Relaxed surfaces of PtSn3Se4S4 (R-3m)

Miller indices refer to the conventional cell with roughly a = 3.7 Å, c = 72.2 Å. A slab's termination, or an adsorbate's site, needn't be the most stable one. Unless it was free, the lattice is the bulk crystal's, which may come from another functional.

A (0001) slab (1 Pt, 4 S, 4 Se and 3 Sn atoms), relaxed in r2SCAN+rVV10 with the first 6 atoms held:
12
Lattice="3.7122 0 0 -1.8561 3.2148 0 0 0 35.0763" pbc="T T F"
S 0 2.143 13.525
Sn 1.856 1.072 14.97
S 0 0 16.42
Se 1.856 1.072 19.423
Pt 0 0 20.731
Se 0 2.143 22.039
Se 0 0 7.135
Sn 0 2.143 8.744
Se 1.856 1.072 10.354
S 0 0 25.047
Sn 0 2.143 26.498
S 1.856 1.072 27.942

A (0 1 -1 32) slab (6 Pt, 24 S, 24 Se and 18 Sn atoms), relaxed in r2SCAN+rVV10:
72
Lattice="3.7122 0 0 0 41.8346 0 0 0 27.4697" pbc="T T F"
Se 0 13.842 7.238
S 0 2.902 7.689
Se 0 34.2 7.683
S 0 24.252 7.808
Se 1.856 10.44 8.849
Sn 1.856 13.08 8.836
Sn 1.856 2.187 9.142
Pt 1.856 33.892 9.239
S 1.856 41.52 9.182
S 1.856 21.02 9.273
Sn 1.856 23.523 9.254
Se 1.856 31.473 9.35
Se 0 7.767 10.827
Sn 0 10.495 10.826
Se 0 13.203 10.838
Se 0 33.811 10.924
S 0 2.22 11.027
Pt 0 31.29 11.008
S 0 38.948 11.001
Sn 0 41.513 11.01
S 0 18.431 11.088
Sn 0 20.994 11.102
S 0 23.542 11.141
Se 0 28.764 11.139
Se 1.856 5.066 12.748
Se 1.856 31.158 12.692
Sn 1.856 7.785 12.773
Se 1.856 10.5 12.762
Pt 1.856 28.66 12.832
S 1.856 36.347 12.777
Sn 1.856 38.907 12.8
S 1.856 41.46 12.803
S 1.856 15.827 12.867
Sn 1.856 18.381 12.89
S 1.856 20.942 12.895
Se 1.856 26.154 12.956
Se 0 28.528 14.514
Pt 0 26.022 14.638
S 0 33.74 14.575
Sn 0 36.301 14.58
S 0 38.856 14.603
Se 0 2.348 14.708
Sn 0 5.062 14.697
Se 0 7.782 14.721
S 0 13.222 14.667
Sn 0 15.775 14.67
S 0 18.335 14.692
Se 0 23.524 14.778
Se 1.856 25.918 16.33
S 1.856 31.14 16.329
S 1.856 10.628 16.443
Sn 1.856 33.688 16.368
S 1.856 36.251 16.382
Sn 1.856 13.169 16.46
S 1.856 15.734 16.469
Se 1.856 20.871 16.546
Pt 1.856 23.392 16.462
Sn 1.856 2.352 16.643
Se 1.856 5.081 16.643
Se 1.856 41.479 16.632
Se 0 23.209 18.12
Pt 0 20.79 18.231
Sn 0 31.159 18.216
S 0 33.662 18.197
Sn 0 10.66 18.328
S 0 13.163 18.288
Se 0 2.408 18.62
Sn 0 41.602 18.634
S 1.856 30.431 19.662
S 1.856 9.946 19.781
Se 1.856 20.483 19.787
Se 1.856 40.84 20.232

A (0001) slab (1 Pt, 4 S, 4 Se and 3 Sn atoms), relaxed in r2SCAN+rVV10 with the first 6 atoms held:
12
Lattice="3.7122 0 0 -1.8561 3.2148 0 0 0 35.2406" pbc="T T F"
S 0 2.143 12.758
Sn 1.856 1.072 14.209
S 0 0 15.654
Se 1.856 1.072 18.82
Sn 0 0 20.43
Se 0 2.143 22.039
Se 0 0 7.135
Pt 0 2.143 8.445
Se 1.856 1.072 9.752
S 0 0 25.21
Sn 0 2.143 26.656
S 1.856 1.072 28.101

A (1 0 -1 16) slab (5 Pt, 20 S, 20 Se and 15 Sn atoms), relaxed in r2SCAN+rVV10:
60
Lattice="3.7122 0 0 0 29.4652 0 0 0 25.0673" pbc="T T F"
Se 0 25.363 6.744
S 0 3.735 6.947
Se 0 29.023 7.098
S 0 18.087 7.156
S 0 7.136 7.323
Se 0 10.966 7.263
Se 0 14.239 7.434
Sn 1.856 27.03 7.363
Sn 1.856 5.257 7.52
Pt 1.856 12.545 7.464
S 0 21.495 7.498
Sn 1.856 19.621 7.704
Se 1.856 1.663 9.787
Sn 0 29.199 9.801
Sn 0 7.335 9.863
S 1.856 9.124 9.874
Se 1.856 12.807 9.862
S 1.856 5.507 10
Pt 0 14.47 9.957
Se 1.856 16.163 10.027
Sn 0 21.72 10.034
S 1.856 23.501 10.036
Se 1.856 27.225 9.976
S 1.856 19.888 10.178
Sn 1.856 9.165 12.446
Sn 1.856 1.638 12.534
Se 0 3.566 12.536
S 0 7.386 12.452
S 0 10.97 12.456
Se 0 14.689 12.46
Pt 1.856 16.37 12.534
Se 0 29.175 12.531
Se 0 18.052 12.607
S 0 21.77 12.612
Sn 1.856 23.576 12.621
S 0 25.355 12.616
S 1.856 12.852 14.889
S 1.856 9.24 15.032
Sn 0 11.021 15.033
Se 1.856 16.578 15.041
Se 1.856 5.515 15.091
Pt 0 18.271 15.11
S 1.856 27.233 15.068
Se 1.856 19.934 15.206
S 1.856 23.616 15.193
Sn 0 25.406 15.204
Se 1.856 1.612 15.28
Sn 0 3.541 15.266
Sn 1.856 13.12 17.363
Sn 1.856 27.484 17.548
S 0 11.246 17.57
Se 0 18.501 17.633
Pt 1.856 20.195 17.603
Sn 1.856 5.711 17.705
S 0 25.605 17.744
Se 0 21.775 17.804
S 0 14.653 17.911
Se 0 3.717 17.969
S 0 29.006 18.12
Se 0 7.378 18.323

A (1 0 -1 10) slab (4 Pt, 16 S, 16 Se and 12 Sn atoms), relaxed in r2SCAN+rVV10:
48
Lattice="3.7122 0 0 0 26.2499 0 0 0 26.6035" pbc="T T F"
S 0 4.021 6.916
Sn 1.856 5.413 7.753
S 0 7.296 7.91
Se 0 11.283 8.011
Se 1.856 24.616 8.526
Sn 1.856 12.797 8.945
Pt 0 26.125 9.032
Se 0 14.799 9.091
Se 1.856 1.537 9.338
S 0 19.002 9.648
S 1.856 5.201 10.232
Sn 0 7.024 10.44
Sn 1.856 20.38 10.508
S 0 22.256 10.743
S 1.856 8.771 10.796
Se 0 25.899 11.438
Se 1.856 12.456 11.547
Sn 0 14.418 11.777
Pt 1.856 1.262 11.86
Se 1.856 16.311 12.133
Se 0 2.909 12.239
S 0 6.575 12.98
S 1.856 20.058 12.992
Sn 1.856 8.333 13.346
Sn 0 21.854 13.258
S 0 10.129 13.611
S 1.856 23.612 13.624
Se 1.856 1.028 14.364
Se 0 13.876 14.471
Pt 0 2.675 14.743
Sn 1.856 15.769 14.826
Se 0 17.731 15.057
Se 1.856 4.288 15.166
S 0 21.416 15.808
S 1.856 7.931 15.86
Sn 0 9.807 16.096
Sn 1.856 23.163 16.164
S 0 24.986 16.372
S 1.856 11.186 16.956
Se 0 2.4 17.266
Se 1.856 15.388 17.512
Pt 1.856 4.062 17.572
Sn 0 17.39 17.659
Se 0 5.571 18.078
Se 1.856 18.904 18.593
S 1.856 22.891 18.693
Sn 0 24.774 18.851
S 1.856 26.166 19.688
